Relaxed structures: P63/mmc PtSn(10-10) on P4/nmm SnO(001)

4 cells of PtSn(10-10) on 6 of SnO(001), with [0001] along [110]; the film is strained by −1.8% and −2.4% in the plane and +2.6% along its normal. The learned potential PET-MAD placed the film on the substrate, for up to three pairs of terminations. DFT then relaxed up to 6 Å on each side of the interface, with the rest of the substrate held and the rest of the film rigid, and the same atoms of each slab alone.

The interface (60 O, 32 Pt and 92 Sn atoms), relaxed in r2SCAN+rVV10:
184
Lattice="3.7972 3.7972 0 -11.3917 11.3917 0 0 0 51.2" pbc="T T F"
Sn -0.005 1.901 6.89
Sn -3.802 5.698 6.89
Sn -0.005 5.698 6.89
Sn -7.599 9.496 6.89
Sn -3.802 9.496 6.89
Sn -7.599 13.293 6.89
O 1.893 1.902 8.052
O -0.006 3.801 8.052
O 3.792 3.801 8.052
O -1.905 5.699 8.052
O 1.893 5.699 8.052
O -3.803 7.598 8.052
O -0.006 7.598 8.052
O -5.702 9.496 8.052
O -1.905 9.496 8.052
O -7.6 11.395 8.052
O -3.803 11.395 8.052
O -5.702 13.294 8.052
Sn -1.903 3.8 9.204
Sn 1.894 3.801 9.204
Sn -5.7 7.598 9.204
Sn -1.903 7.598 9.204
Sn -9.497 11.395 9.204
Sn -5.7 11.395 9.204
Sn 0 1.899 11.796
Sn -3.797 5.696 11.796
Sn 0 5.696 11.796
Sn -7.594 9.493 11.796
Sn -3.797 9.493 11.796
Sn -7.594 13.29 11.796
O 0 0 12.947
O -1.899 1.899 12.947
O 1.899 1.899 12.947
O -3.797 3.797 12.947
O 0 3.797 12.947
O -5.696 5.696 12.947
O -1.899 5.696 12.947
O -7.594 7.594 12.947
O -3.797 7.594 12.947
O -9.493 9.493 12.947
O -5.696 9.493 12.947
O -7.594 11.392 12.947
Sn -1.899 3.797 14.099
Sn 1.899 3.797 14.099
Sn -5.696 7.594 14.099
Sn -1.899 7.594 14.099
Sn -9.493 11.392 14.099
Sn -5.696 11.392 14.099
Sn 0 1.899 16.566
Sn -3.797 5.696 16.566
Sn 0 5.696 16.566
Sn -7.594 9.493 16.566
Sn -3.797 9.493 16.566
Sn -7.594 13.29 16.566
O 0 0 17.718
O -1.899 1.899 17.718
O 1.899 1.899 17.718
O -3.797 3.797 17.718
O 0 3.797 17.718
O -5.696 5.696 17.718
O -1.899 5.696 17.718
O -7.594 7.594 17.718
O -3.797 7.594 17.718
O -9.493 9.493 17.718
O -5.696 9.493 17.718
O -7.594 11.392 17.718
Sn -1.899 3.797 18.87
Sn 1.899 3.797 18.87
Sn -5.696 7.594 18.87
Sn -1.899 7.594 18.87
Sn -9.493 11.392 18.87
Sn -5.696 11.392 18.87
Sn 0 1.899 21.337
Sn -3.797 5.696 21.337
Sn 0 5.696 21.337
Sn -7.594 9.493 21.337
Sn -3.797 9.493 21.337
Sn -7.594 13.29 21.337
O 0 0 22.489
O -1.899 1.899 22.489
O 1.899 1.899 22.489
O -3.797 3.797 22.489
O 0 3.797 22.489
O -5.696 5.696 22.489
O -1.899 5.696 22.489
O -7.594 7.594 22.489
O -3.797 7.594 22.489
O -9.493 9.493 22.489
O -5.696 9.493 22.489
O -7.594 11.392 22.489
Sn -1.899 3.797 23.641
Sn 1.899 3.797 23.641
Sn -5.696 7.594 23.641
Sn -1.899 7.594 23.641
Sn -9.493 11.392 23.641
Sn -5.696 11.392 23.641
Sn 0.021 1.878 26.167
Sn -3.812 5.712 26.167
Sn 0.002 5.692 26.156
Sn -7.588 9.494 26.152
Sn -3.821 9.524 26.178
Sn -7.558 13.261 26.178
O 1.901 1.909 27.333
O 0.007 3.793 27.319
O 3.793 3.799 27.338
O -1.897 5.698 27.319
O 1.899 5.686 27.316
O -7.589 7.607 27.298
O -3.781 7.592 27.332
O -0.004 7.59 27.314
O -9.475 9.492 27.298
O -5.701 9.496 27.298
O -1.891 9.484 27.338
O -7.585 11.381 27.298
Sn 1.911 3.785 28.351
Sn -1.904 7.602 28.351
Sn -1.897 3.794 28.534
Sn -5.689 11.392 28.48
Sn -5.724 7.63 28.562
Sn -9.451 11.357 28.562
Sn -4.284 10.023 30.973
Sn -7.058 12.798 30.973
Sn 1.503 4.24 31.233
Sn -1.45 7.193 31.233
Pt -2.809 2.88 32.189
Pt -0.93 4.759 32.193
Pt -5.712 5.781 32.288
Pt -3.835 7.66 32.29
Pt -8.505 8.576 32.278
Pt -6.632 10.45 32.283
Pt -11.3 11.37 32.288
Pt -9.421 13.246 32.29
Sn -0.441 2.39 33.413
Sn -3.3 5.248 33.413
Sn -6.169 8.112 33.491
Sn -8.97 10.912 33.491
Sn 0.03 5.719 34.576
Sn -2.822 8.569 34.628
Sn -5.667 11.413 34.609
Sn -8.512 14.258 34.628
Pt -1.399 1.455 35.826
Pt 0.493 3.349 35.825
Pt -4.234 4.29 35.826
Pt -2.34 6.182 35.825
Pt -7.091 7.142 35.856
Pt -5.194 9.038 35.853
Pt -9.939 9.99 35.856
Pt -8.043 11.887 35.853
Sn -1.87 3.819 37.12
Sn -4.718 6.667 37.12
Sn -7.566 9.515 37.12
Sn -10.414 12.363 37.12
Sn 1.452 4.294 38.247
Sn -1.396 7.142 38.247
Sn -4.244 9.99 38.247
Sn -7.092 12.838 38.247
Pt -2.822 2.869 39.501
Pt -0.922 4.767 39.5
Pt -5.67 5.716 39.501
Pt -3.77 7.615 39.5
Pt -8.518 8.564 39.501
Pt -6.618 10.463 39.5
Pt -11.365 11.412 39.501
Pt -9.466 13.311 39.5
Sn -0.444 2.394 40.762
Sn -3.292 5.242 40.762
Sn -6.14 8.09 40.762
Sn -8.988 10.938 40.762
Sn 0.024 5.716 41.882
Sn -2.824 8.564 41.882
Sn -5.672 11.412 41.882
Sn -8.52 14.26 41.882
Pt -1.414 1.432 43.1
Pt 0.514 3.357 43.109
Pt -4.262 4.28 43.1
Pt -2.334 6.205 43.109
Pt -7.109 7.128 43.1
Pt -5.182 9.053 43.109
Pt -9.957 9.976 43.1
Pt -8.03 11.901 43.109
Sn -1.875 3.816 44.285
Sn -4.723 6.663 44.285
Sn -7.571 9.511 44.285
Sn -10.418 12.359 44.285

The strained slab of P63/mmc PtSn(10-10) alone (32 Pt and 32 Sn atoms), relaxed in r2SCAN+rVV10:
64
Lattice="3.7972 3.7972 0 -11.3917 11.3917 0 0 0 26.88" pbc="T T F"
Sn 1.454 4.293 6.771
Sn -1.394 7.14 6.771
Sn -4.242 9.988 6.771
Sn -7.089 12.836 6.771
Pt -2.808 2.878 8.022
Pt -0.925 4.761 8.024
Pt -5.656 5.726 8.022
Pt -3.773 7.609 8.024
Pt -8.504 8.574 8.022
Pt -6.621 10.457 8.024
Pt -11.352 11.421 8.022
Pt -9.469 13.305 8.024
Sn -0.443 2.395 9.216
Sn -3.291 5.243 9.216
Sn -6.139 8.091 9.216
Sn -8.987 10.939 9.216
Sn 0.033 5.719 10.347
Sn -2.815 8.567 10.347
Sn -5.663 11.415 10.347
Sn -8.511 14.263 10.347
Pt -1.39 1.449 11.597
Pt 0.505 3.344 11.596
Pt -4.238 4.297 11.597
Pt -2.343 6.192 11.596
Pt -7.086 7.144 11.597
Pt -5.191 9.04 11.596
Pt -9.933 9.992 11.597
Pt -8.039 11.888 11.596
Sn -1.866 3.821 12.872
Sn -4.714 6.669 12.872
Sn -7.561 9.517 12.872
Sn -10.409 12.365 12.872
Sn 1.456 4.296 13.999
Sn -1.392 7.144 13.999
Sn -4.24 9.992 13.999
Sn -7.088 12.84 13.999
Pt -2.817 2.87 15.253
Pt -0.917 4.769 15.252
Pt -5.665 5.718 15.253
Pt -3.765 7.617 15.252
Pt -8.513 8.566 15.253
Pt -6.613 10.465 15.252
Pt -11.361 11.414 15.253
Pt -9.461 13.313 15.252
Sn -0.44 2.396 16.514
Sn -3.288 5.244 16.514
Sn -6.136 8.092 16.514
Sn -8.984 10.94 16.514
Sn 0.028 5.718 17.634
Sn -2.819 8.566 17.634
Sn -5.668 11.414 17.634
Sn -8.515 14.261 17.634
Pt -1.409 1.434 18.852
Pt 0.518 3.359 18.861
Pt -4.257 4.282 18.852
Pt -2.33 6.207 18.861
Pt -7.105 7.13 18.852
Pt -5.178 9.055 18.861
Pt -9.953 9.977 18.852
Pt -8.026 11.903 18.861
Sn -1.87 3.817 20.037
Sn -4.718 6.665 20.037
Sn -7.566 9.513 20.037
Sn -10.414 12.361 20.037
